Relaxed structures from a DFT study of Sc on Mo's site at the 1/2⟨111⟩ screw dislocation in Mo (Im-3m)

They can include metastable forms and reference structures, such as a clean host or a free molecule. Learned potentials proposed many of the starting structures, and made any amorphous part.

The defect in the dipole's cell (Mo692Sc), relaxed in PBEsol with the first 510 atoms held:
693
Lattice="26.8772 -24.396 1.3538 26.8772 24.396 -1.3538 0 0 8.1315" pbc="T T T"
Mo 27.551 21.079 -1.038
Mo 37.763 12.198 -0.619
Mo 14.741 12.197 -0.55
Mo 18.612 9.994 -0.378
Mo 33.944 9.976 -0.445
Mo 18.611 14.401 -0.379
Mo 33.944 14.419 -0.445
Mo 18.619 5.584 -0.28
Mo 22.465 7.778 -0.258
Mo 30.125 7.75 -0.296
Mo 26.304 9.98 -0.275
Mo 22.466 12.197 -0.3
Mo 30.128 12.197 -0.337
Mo 26.304 14.414 -0.275
Mo 22.464 16.616 -0.258
Mo 30.125 16.645 -0.294
Mo 30.104 3.303 -0.164
Mo 26.291 5.543 -0.197
Mo 26.291 18.851 -0.195
Mo 30.104 21.093 -0.162
Mo 18.591 1.157 -0.052
Mo 9.552 3.385 -0.087
Mo 22.445 3.35 -0.132
Mo 44.13 5.527 -0.096
Mo 26.25 1.105 -0.048
Mo 26.25 23.29 -0.046
Mo 40.315 3.336 0.076
Mo 9.573 7.785 0.066
Mo 33.864 -3.379 0.217
Mo 18.54 -3.298 0.217
Mo 37.721 -1.165 0.218
Mo 14.756 -1.093 0.219
Mo 40.31 7.77 0.152
Mo 46.767 -3.369 0.291
Mo 13.46 5.582 0.335
Mo 13.452 9.99 0.295
Mo 36.489 9.981 0.348
Mo 36.489 14.414 0.348
Mo 42.921 -1.168 0.367
Mo 4.481 -1.073 0.375
Mo 50.574 -1.123 0.409
Mo 36.49 5.544 0.408
Mo 14.707 -5.544 0.492
Mo 46.715 1.072 0.525
Mo 8.275 1.167 0.533
Mo 17.328 7.789 0.514
Mo 32.672 7.75 0.537
Mo 17.321 12.197 0.467
Mo 32.672 12.197 0.495
Mo 32.671 16.646 0.538
Mo 37.745 -9.991 0.606
Mo 37.737 -5.582 0.565
Mo 21.183 9.991 0.593
Mo 28.854 9.975 0.601
Mo 25.027 12.197 0.622
Mo 21.183 14.403 0.593
Mo 28.854 14.42 0.602
Mo 10.887 -7.77 0.749
Mo 36.44 1.092 0.681
Mo 13.476 1.164 0.683
Mo 32.656 3.297 0.683
Mo 17.332 3.379 0.684
Mo 28.844 5.531 0.683
Mo 21.181 5.573 0.682
Mo 25.023 7.767 0.661
Mo 25.022 16.627 0.661
Mo 21.18 18.821 0.681
Mo 28.843 18.864 0.685
Mo 41.624 -7.786 0.834
Mo 10.882 -3.336 0.824
Mo 28.804 1.088 0.845
Mo 24.998 3.333 0.777
Mo 42.866 3.307 0.773
Mo 8.274 5.585 0.841
Mo 24.997 21.062 0.779
Mo 24.946 -1.106 0.948
Mo 21.143 1.14 0.86
Mo 42.856 7.758 0.922
Mo 7.066 -5.528 0.996
Mo 41.644 -3.385 0.987
Mo 32.605 -1.158 0.952
Mo 17.288 -1.068 1.019
Mo 45.495 -5.585 1.072
Mo 39.037 1.108 1.125
Mo 12.16 3.405 1.129
Mo 39.036 5.555 1.128
Mo 12.16 7.783 1.13
Mo 39.037 9.986 1.128
Mo 49.321 -3.351 1.222
Mo 7.031 -1.067 1.238
Mo 17.254 -5.528 1.26
Mo 36.428 -3.385 1.264
Mo 45.468 -1.158 1.301
Mo 35.217 7.758 1.334
Mo 16.033 9.992 1.327
Mo 35.216 12.198 1.302
Mo 16.033 14.403 1.326
Mo 35.217 16.638 1.335
Mo 36.449 -7.785 1.418
Mo 13.438 -3.337 1.432
Mo 3.176 1.141 1.397
Mo 49.269 1.088 1.41
Mo 16.046 5.584 1.418
Mo 31.4 9.973 1.448
Mo 31.4 14.422 1.449
Mo 13.434 -12.198 1.52
Mo 13.433 -7.771 1.506
Mo 35.207 3.307 1.482
Mo 31.394 5.524 1.536
Mo 19.9 7.787 1.502
Mo 23.747 9.985 1.53
Mo 19.897 12.197 1.456
Mo 27.58 12.197 1.513
Mo 23.747 14.409 1.53
Mo 19.899 16.607 1.502
Mo 31.394 18.871 1.538
Mo 40.328 -9.991 1.648
Mo 41.633 1.091 1.572
Mo 10.846 1.166 1.581
Mo 45.417 3.297 1.571
Mo 6.988 3.379 1.576
Mo 19.891 3.368 1.649
Mo 23.737 5.558 1.61
Mo 27.576 7.757 1.552
Mo 27.576 16.637 1.553
Mo 23.736 18.836 1.611
Mo 40.336 -5.583 1.687
Mo 31.358 1.073 1.729
Mo 16.045 1.166 1.726
Mo 27.551 3.316 1.671
Mo 27.551 21.079 1.672
Mo 27.5 -23.273 1.845
Mo 9.613 -5.544 1.763
Mo 27.5 -1.123 1.845
Mo 23.697 1.122 1.766
Mo 41.583 5.543 1.848
Mo 44.204 -7.79 1.866
Mo 35.151 -1.167 1.885
Mo 19.838 -1.074 1.882
Mo 10.861 5.582 1.923
Mo 41.585 9.981 1.909
Mo 44.208 -3.379 2.035
Mo 5.78 -3.297 2.04
Mo 40.35 -1.167 2.029
Mo 9.564 -1.092 2.039
Mo 15.989 -3.308 2.129
Mo 37.763 7.77 2.105
Mo 37.763 12.198 2.091
Mo 35.15 -5.585 2.193
Mo 1.927 -1.089 2.201
Mo 48.02 -1.142 2.214
Mo 37.759 3.336 2.178
Mo 14.747 7.785 2.193
Mo 14.741 12.197 2.161
Mo 15.98 -7.759 2.277
Mo 51.823 1.105 2.303
Mo 5.729 1.157 2.31
Mo 14.768 3.384 2.347
Mo 18.612 9.994 2.332
Mo 33.944 9.976 2.265
Mo 18.611 14.401 2.332
Mo 33.944 14.419 2.266
Mo 44.165 1.067 2.373
Mo 33.943 5.527 2.351
Mo 18.619 5.584 2.431
Mo 30.125 7.75 2.415
Mo 26.304 9.98 2.436
Mo 22.466 12.197 2.411
Mo 30.128 12.197 2.373
Mo 26.304 14.414 2.436
Mo 30.125 16.645 2.417
Mo 39.037 -12.198 2.483
Mo 12.16 -9.986 2.483
Mo 39.036 -7.784 2.481
Mo 12.16 -5.555 2.483
Mo 39.037 -3.406 2.482
Mo 12.159 -1.109 2.486
Mo 30.104 3.303 2.546
Mo 26.291 5.543 2.514
Mo 22.465 7.778 2.452
Mo 22.464 16.616 2.452
Mo 26.291 18.851 2.515
Mo 30.104 21.093 2.549
Mo 33.908 1.067 2.592
Mo 9.552 3.385 2.624
Mo 22.445 3.35 2.579
Mo 44.13 5.527 2.615
Mo 26.25 1.105 2.663
Mo 18.591 1.157 2.659
Mo 26.25 23.29 2.665
Mo 42.922 -5.586 2.769
Mo 8.331 -3.307 2.838
Mo 22.392 -1.089 2.766
Mo 30.053 -1.141 2.751
Mo 40.315 3.336 2.786
Mo 9.573 7.785 2.777
Mo 33.864 -3.379 2.928
Mo 18.54 -3.298 2.928
Mo 37.721 -1.165 2.929
Mo 14.756 -1.093 2.93
Mo 40.31 7.77 2.862
Mo 46.767 -3.369 3.001
Mo 13.46 5.582 3.046
Mo 13.452 9.99 3.005
Mo 42.921 -1.168 3.078
Mo 4.481 -1.073 3.086
Mo 50.574 -1.123 3.12
Mo 36.49 5.544 3.118
Mo 36.489 9.981 3.058
Mo 36.489 14.414 3.059
Mo 14.707 -5.544 3.203
Mo 46.715 1.072 3.236
Mo 8.275 1.167 3.243
Mo 17.328 7.789 3.224
Mo 32.672 7.75 3.247
Mo 17.321 12.197 3.178
Mo 32.672 12.197 3.205
Mo 32.671 16.646 3.249
Mo 37.745 -14.406 3.317
Mo 14.708 -9.982 3.263
Mo 37.745 -9.991 3.316
Mo 37.737 -5.582 3.276
Mo 21.183 9.991 3.303
Mo 28.854 9.975 3.312
Mo 25.027 12.197 3.332
Mo 21.183 14.403 3.303
Mo 28.854 14.42 3.313
Mo 36.441 1.092 3.392
Mo 13.476 1.164 3.394
Mo 32.656 3.297 3.394
Mo 17.332 3.379 3.394
Mo 28.844 5.531 3.393
Mo 21.181 5.573 3.393
Mo 25.023 7.767 3.371
Mo 25.022 16.627 3.372
Mo 21.18 18.821 3.392
Mo 28.844 18.864 3.396
Mo 10.887 -7.77 3.459
Mo 41.624 -7.786 3.545
Mo 10.882 -3.336 3.535
Mo 24.998 3.333 3.488
Mo 42.866 3.307 3.483
Mo 24.997 21.062 3.489
Mo 21.143 1.14 3.571
Mo 28.804 1.088 3.556
Mo 8.274 5.585 3.552
Mo 42.856 7.758 3.633
Mo 7.066 -5.528 3.707
Mo 41.644 -3.385 3.697
Mo 32.605 -1.158 3.663
Mo 17.288 -1.068 3.73
Mo 24.946 -1.106 3.658
Mo 45.495 -5.585 3.782
Mo 39.037 1.108 3.835
Mo 12.16 3.405 3.839
Mo 39.036 5.555 3.839
Mo 12.16 7.783 3.84
Mo 39.037 9.986 3.839
Mo 49.321 -3.351 3.932
Mo 7.031 -1.067 3.949
Mo 17.254 -5.528 3.97
Mo 36.429 -3.385 3.975
Mo 45.468 -1.158 4.011
Mo 35.217 7.758 4.045
Mo 16.033 9.992 4.037
Mo 35.216 12.198 4.013
Mo 16.033 14.403 4.036
Mo 35.217 16.638 4.045
Mo 36.449 -7.785 4.129
Mo 13.438 -3.337 4.143
Mo 3.176 1.141 4.108
Mo 49.269 1.088 4.12
Mo 16.046 5.584 4.129
Mo 13.434 -12.198 4.23
Mo 13.433 -7.771 4.217
Mo 35.207 3.307 4.193
Mo 31.394 5.524 4.246
Mo 19.9 7.787 4.213
Mo 23.747 9.985 4.24
Mo 31.4 9.973 4.158
Mo 19.897 12.197 4.166
Mo 27.58 12.197 4.223
Mo 23.747 14.409 4.24
Mo 31.4 14.422 4.159
Mo 19.899 16.607 4.212
Mo 31.394 18.871 4.248
Mo 41.633 1.091 4.283
Mo 10.846 1.166 4.292
Mo 45.417 3.297 4.281
Mo 6.988 3.379 4.286
Mo 23.737 5.558 4.321
Mo 27.576 7.757 4.262
Mo 27.576 16.637 4.264
Mo 23.736 18.836 4.321
Mo 40.328 -9.991 4.359
Mo 40.336 -5.583 4.398
Mo 31.358 1.073 4.439
Mo 16.045 1.166 4.437
Mo 27.551 3.316 4.381
Mo 19.891 3.368 4.359
Mo 27.551 21.079 4.383
Mo 9.613 -5.544 4.473
Mo 23.697 1.122 4.476
Mo 27.5 -23.273 4.556
Mo 44.204 -7.79 4.576
Mo 35.151 -1.167 4.596
Mo 19.838 -1.074 4.593
Mo 27.5 -1.123 4.556
Mo 41.583 5.543 4.558
Mo 10.861 5.582 4.634
Mo 41.585 9.981 4.619
Mo 44.209 -3.379 4.746
Mo 40.351 -1.167 4.739
Mo 9.564 -1.092 4.749
Mo 5.78 -3.298 4.751
Mo 15.989 -3.308 4.839
Mo 37.763 7.77 4.815
Mo 37.763 12.198 4.802
Mo 35.15 -5.585 4.903
Mo 1.927 -1.089 4.911
Mo 48.02 -1.142 4.924
Mo 37.759 3.336 4.889
Mo 14.747 7.785 4.903
Mo 14.741 12.197 4.871
Mo 15.98 -7.759 4.987
Mo 51.823 1.105 5.013
Mo 5.729 1.157 5.021
Mo 18.612 9.994 5.043
Mo 33.944 9.976 4.976
Mo 18.611 14.401 5.042
Mo 33.944 14.419 4.976
Mo 44.165 1.067 5.083
Mo 14.768 3.384 5.058
Mo 33.943 5.527 5.062
Mo 18.619 5.584 5.141
Mo 30.125 7.75 5.125
Mo 26.304 9.98 5.146
Mo 22.466 12.197 5.121
Mo 30.128 12.197 5.084
Mo 26.304 14.414 5.146
Mo 30.125 16.645 5.127
Mo 39.037 -12.198 5.193
Mo 12.16 -9.986 5.193
Mo 39.036 -7.784 5.192
Mo 12.16 -5.555 5.193
Mo 39.037 -3.406 5.193
Mo 12.159 -1.109 5.196
Mo 26.291 5.543 5.224
Mo 22.465 7.778 5.163
Mo 22.464 16.616 5.163
Mo 26.291 18.851 5.226
Mo 33.908 1.067 5.302
Mo 30.104 3.303 5.257
Mo 9.552 3.385 5.334
Mo 22.445 3.35 5.289
Mo 44.13 5.527 5.325
Mo 30.104 21.093 5.259
Mo 26.25 1.105 5.373
Mo 18.591 1.157 5.369
Mo 26.25 23.29 5.375
Mo 42.922 -5.586 5.48
Mo 8.331 -3.307 5.549
Mo 22.392 -1.089 5.476
Mo 30.053 -1.141 5.462
Mo 40.315 3.336 5.497
Mo 9.573 7.785 5.487
Mo 33.864 -3.379 5.638
Mo 18.54 -3.298 5.638
Mo 37.721 -1.164 5.639
Mo 14.756 -1.093 5.64
Mo 40.31 7.77 5.573
Mo 46.767 -3.369 5.712
Mo 13.452 9.99 5.716
Mo 42.921 -1.168 5.788
Mo 4.481 -1.073 5.796
Mo 50.574 -1.123 5.83
Mo 36.49 5.544 5.829
Mo 13.46 5.582 5.756
Mo 36.489 9.981 5.769
Mo 36.489 14.414 5.769
Mo 14.707 -5.544 5.913
Mo 46.715 1.072 5.946
Mo 17.328 7.789 5.935
Mo 17.321 12.197 5.888
Mo 32.672 12.197 5.916
Mo 37.745 -14.406 6.027
Mo 14.708 -9.982 5.973
Mo 37.745 -9.991 6.027
Mo 37.737 -5.582 5.986
Mo 8.275 1.167 5.954
Mo 32.672 7.75 5.958
Mo 21.183 9.991 6.014
Mo 28.854 9.975 6.022
Mo 25.027 12.197 6.043
Mo 21.183 14.403 6.014
Mo 28.854 14.42 6.024
Mo 32.671 16.646 5.96
Mo 36.44 1.092 6.102
Mo 13.476 1.164 6.105
Mo 32.656 3.297 6.104
Mo 17.332 3.379 6.105
Mo 28.844 5.531 6.104
Mo 21.181 5.573 6.103
Mo 25.023 7.767 6.082
Mo 25.022 16.627 6.083
Mo 21.18 18.821 6.103
Mo 28.844 18.864 6.107
Mo 10.887 -7.77 6.17
Mo 10.882 -3.336 6.245
Mo 24.998 3.333 6.198
Mo 42.866 3.307 6.194
Mo 24.997 21.062 6.2
Mo 41.624 -7.786 6.255
Mo 21.143 1.14 6.281
Mo 28.804 1.088 6.266
Mo 8.274 5.585 6.262
Mo 42.856 7.758 6.343
Mo 7.066 -5.528 6.417
Mo 41.644 -3.385 6.408
Mo 32.605 -1.158 6.374
Mo 17.288 -1.068 6.44
Mo 24.946 -1.106 6.369
Mo 45.495 -5.585 6.493
Mo 39.037 1.108 6.546
Mo 39.036 5.555 6.55
Mo 39.037 9.986 6.549
Mo 49.321 -3.351 6.643
Mo 12.16 3.405 6.55
Mo 12.16 7.783 6.551
Mo 17.254 -5.528 6.681
Mo 36.428 -3.385 6.685
Mo 45.468 -1.158 6.722
Mo 7.031 -1.067 6.659
Mo 16.033 9.992 6.748
Mo 35.216 12.198 6.724
Mo 16.033 14.403 6.747
Mo 36.449 -7.785 6.839
Mo 3.176 1.141 6.819
Mo 49.269 1.088 6.83
Mo 16.046 5.584 6.839
Mo 35.217 7.758 6.756
Mo 35.217 16.638 6.756
Mo 13.434 -12.198 6.941
Mo 13.433 -7.771 6.927
Mo 13.438 -3.337 6.854
Mo 35.207 3.307 6.903
Mo 19.9 7.787 6.924
Mo 31.4 9.973 6.869
Mo 19.897 12.197 6.877
Mo 27.58 12.197 6.934
Mo 31.4 14.422 6.87
Mo 19.899 16.607 6.923
Mo 41.633 1.091 6.994
Mo 10.846 1.166 7.003
Mo 45.417 3.297 6.992
Mo 6.988 3.379 6.997
Mo 31.394 5.524 6.957
Mo 23.737 5.558 7.032
Mo 27.576 7.757 6.973
Mo 23.747 9.985 6.951
Mo 23.747 14.409 6.951
Mo 27.576 16.637 6.974
Mo 23.736 18.836 7.032
Mo 31.394 18.871 6.959
Mo 40.328 -9.991 7.069
Mo 40.336 -5.583 7.108
Mo 31.358 1.073 7.149
Mo 16.045 1.166 7.148
Mo 27.551 3.316 7.092
Mo 19.891 3.368 7.07
Mo 9.613 -5.544 7.184
Mo 23.697 1.122 7.187
Mo 27.5 -23.273 7.266
Mo 44.204 -7.79 7.287
Mo 35.152 -1.167 7.306
Mo 19.838 -1.074 7.304
Mo 27.5 -1.123 7.266
Mo 41.583 5.543 7.269
Mo 10.861 5.582 7.345
Mo 41.585 9.981 7.329
Mo 40.351 -1.167 7.449
Mo 44.209 -3.379 7.457
Mo 5.78 -3.297 7.462
Mo 15.989 -3.308 7.55
Mo 9.564 -1.092 7.46
Mo 37.763 7.77 7.526
Mo 35.15 -5.585 7.614
Mo 1.927 -1.089 7.622
Mo 48.02 -1.142 7.634
Mo 37.759 3.336 7.599
Mo 14.747 7.785 7.614
Mo 15.98 -7.759 7.698
Mo 51.823 1.105 7.724
Mo 5.729 1.157 7.732
Mo 44.165 1.067 7.793
Mo 14.768 3.384 7.769
Mo 33.943 5.527 7.772
Mo 39.037 -12.198 7.903
Mo 12.16 -9.986 7.904
Mo 39.036 -7.784 7.902
Mo 12.16 -5.555 7.904
Mo 39.037 -3.406 7.904
Mo 12.159 -1.109 7.907
Mo 33.908 1.067 8.012
Mo 42.922 -5.586 8.191
Mo 22.392 -1.089 8.187
Mo 30.053 -1.141 8.172
Mo 8.33 -3.307 8.26
Mo 37.745 -14.406 8.737
Mo 14.708 -9.982 8.684
Mo 4.431 3.366 0.61
Mo 46.679 5.523 0.719
Mo 28.752 -3.349 1.033
Mo 24.904 -18.856 1.095
Mo 24.904 -5.541 1.096
Mo 21.092 -3.304 1.065
Mo 32.58 -18.813 1.183
Mo 21.069 -16.649 1.193
Mo 28.731 -16.613 1.164
Mo 24.893 -14.416 1.173
Mo 21.072 -12.198 1.242
Mo 28.732 -12.198 1.198
Mo 24.893 -9.979 1.173
Mo 28.73 -7.783 1.164
Mo 21.069 -7.748 1.195
Mo 32.579 -5.583 1.181
Mo 17.251 -14.42 1.345
Mo 32.589 -14.403 1.278
Mo 17.251 -9.977 1.346
Mo 32.588 -9.993 1.277
Mo 36.456 -12.198 1.451
Mo 23.645 -21.081 1.938
Mo 23.645 -3.316 1.94
Mo 27.461 -18.838 2.001
Mo 27.46 -5.559 2.002
Mo 31.307 -3.366 1.962
Mo 23.617 -16.646 2.051
Mo 31.298 -16.609 2.11
Mo 27.47 -14.446 2.063
Mo 23.574 -12.198 2.084
Mo 31.309 -12.198 2.149
Mo 27.47 -9.949 2.064
Mo 31.297 -7.787 2.109
Mo 23.617 -7.75 2.053
Mo 19.802 -5.524 2.075
Mo 19.796 -14.422 2.163
Mo 19.796 -9.974 2.164
Mo 35.165 -14.404 2.285
Mo 15.978 -12.198 2.31
Mo 35.165 -9.993 2.285
Mo 47.968 3.3 2.418
Mo 26.199 -21.064 2.832
Mo 26.198 -3.332 2.833
Mo 22.353 -18.865 2.927
Mo 30.016 -18.821 2.929
Mo 26.174 -16.635 2.949
Mo 30.016 -5.574 2.928
Mo 22.353 -5.532 2.929
Mo 22.336 -14.424 3.009
Mo 30.02 -14.408 3.018
Sc 26.17 -12.198 2.99
Mo 22.336 -9.972 3.01
Mo 30.019 -9.988 3.018
Mo 26.174 -7.76 2.95
Mo 18.524 -16.647 3.073
Mo 33.871 -16.607 3.099
Mo 18.525 -12.198 3.115
Mo 33.874 -12.198 3.144
Mo 33.87 -7.789 3.097
Mo 18.524 -7.75 3.074
Mo 4.43 3.368 3.32
Mo 46.679 5.523 3.429
Mo 28.753 -21.047 3.743
Mo 28.752 -3.349 3.742
Mo 24.905 -18.853 3.806
Mo 24.905 -5.544 3.807
Mo 21.091 -3.302 3.775
Mo 32.579 -18.813 3.892
Mo 21.071 -16.647 3.904
Mo 28.737 -16.624 3.876
Mo 24.872 -14.452 3.901
Mo 28.773 -12.198 3.931
Mo 24.871 -9.943 3.902
Mo 21.071 -7.75 3.906
Mo 28.737 -7.772 3.876
Mo 32.579 -5.583 3.89
Mo 32.586 -14.402 3.989
Mo 21.061 -12.198 3.955
Mo 32.585 -9.994 3.988
Mo 17.252 -14.42 4.055
Mo 17.252 -9.977 4.056
Mo 36.458 -12.198 4.161
Mo 23.645 -21.081 4.648
Mo 27.461 -18.84 4.712
Mo 27.461 -5.556 4.712
Mo 31.306 -3.368 4.673
Mo 23.645 -3.315 4.65
Mo 23.623 -16.635 4.764
Mo 31.299 -16.611 4.821
Mo 27.45 -14.41 4.795
Mo 23.615 -12.198 4.812
Mo 27.45 -9.985 4.795
Mo 23.623 -7.761 4.766
Mo 31.299 -7.785 4.82
Mo 19.801 -5.524 4.785
Mo 19.793 -14.423 4.874
Mo 31.295 -12.198 4.86
Mo 19.793 -9.973 4.875
Mo 35.165 -14.404 4.995
Mo 15.981 -12.198 5.019
Mo 35.165 -9.993 4.994
Mo 47.969 3.302 5.129
Mo 26.199 -21.063 5.543
Mo 26.198 -3.333 5.545
Mo 22.35 -18.871 5.636
Mo 30.018 -18.825 5.64
Mo 30.018 -5.571 5.64
Mo 22.35 -5.526 5.639
Mo 26.179 -16.637 5.664
Mo 22.333 -14.421 5.724
Mo 30.019 -14.413 5.734
Mo 26.169 -12.198 5.749
Mo 22.333 -9.975 5.725
Mo 30.019 -9.983 5.734
Mo 26.179 -7.759 5.665
Mo 18.525 -16.647 5.783
Mo 33.87 -16.607 5.81
Mo 18.521 -12.198 5.827
Mo 33.869 -7.79 5.808
Mo 18.525 -7.75 5.785
Mo 33.881 -12.198 5.854
Mo 4.43 3.368 6.031
Mo 46.678 5.522 6.141
Mo 28.753 -21.049 6.453
Mo 24.903 -18.854 6.514
Mo 24.903 -5.543 6.515
Mo 21.092 -3.304 6.485
Mo 28.752 -3.347 6.452
Mo 32.581 -18.814 6.602
Mo 21.071 -16.648 6.612
Mo 28.735 -16.62 6.584
Mo 24.886 -14.427 6.598
Mo 28.744 -12.198 6.624
Mo 24.886 -9.969 6.598
Mo 28.734 -7.776 6.584
Mo 21.071 -7.748 6.614
Mo 32.581 -5.582 6.6
Mo 32.587 -14.401 6.696
Mo 21.065 -12.198 6.663
Mo 32.587 -9.996 6.696
Mo 17.25 -14.421 6.765
Mo 17.25 -9.976 6.766
Mo 36.457 -12.198 6.871
Mo 23.645 -21.083 7.36
Mo 27.463 -18.838 7.425
Mo 27.462 -5.558 7.425
Mo 31.306 -3.368 7.384
Mo 23.645 -3.314 7.362
Mo 23.619 -16.642 7.475
Mo 31.297 -16.611 7.534
Mo 27.456 -14.421 7.501
Mo 23.603 -12.198 7.519
Mo 27.456 -9.974 7.501
Mo 23.619 -7.754 7.477
Mo 31.297 -7.785 7.533
Mo 19.8 -5.523 7.497
Mo 19.794 -14.422 7.586
Mo 31.304 -12.198 7.572
Mo 19.794 -9.975 7.587
Mo 35.167 -14.405 7.707
Mo 15.981 -12.198 7.73
Mo 35.167 -9.992 7.706
Mo 47.969 3.302 7.84
Mo 26.199 -21.063 8.252
Mo 22.351 -18.868 8.346
Mo 30.02 -18.827 8.35
Mo 30.019 -5.569 8.349
Mo 22.351 -5.528 8.348
Mo 26.198 -3.333 8.254
Mo 26.17 -16.637 8.366
Mo 22.337 -14.429 8.426
Mo 30.024 -14.404 8.435
Mo 26.169 -12.198 8.362
Mo 22.338 -9.967 8.427
Mo 30.024 -9.991 8.435
Mo 26.169 -7.758 8.367
Mo 18.524 -16.647 8.493
Mo 33.87 -16.607 8.519
Mo 18.518 -12.198 8.537
Mo 18.524 -7.75 8.495
Mo 33.869 -7.79 8.517
Mo 33.879 -12.198 8.564
Mo 28.753 -21.047 9.165
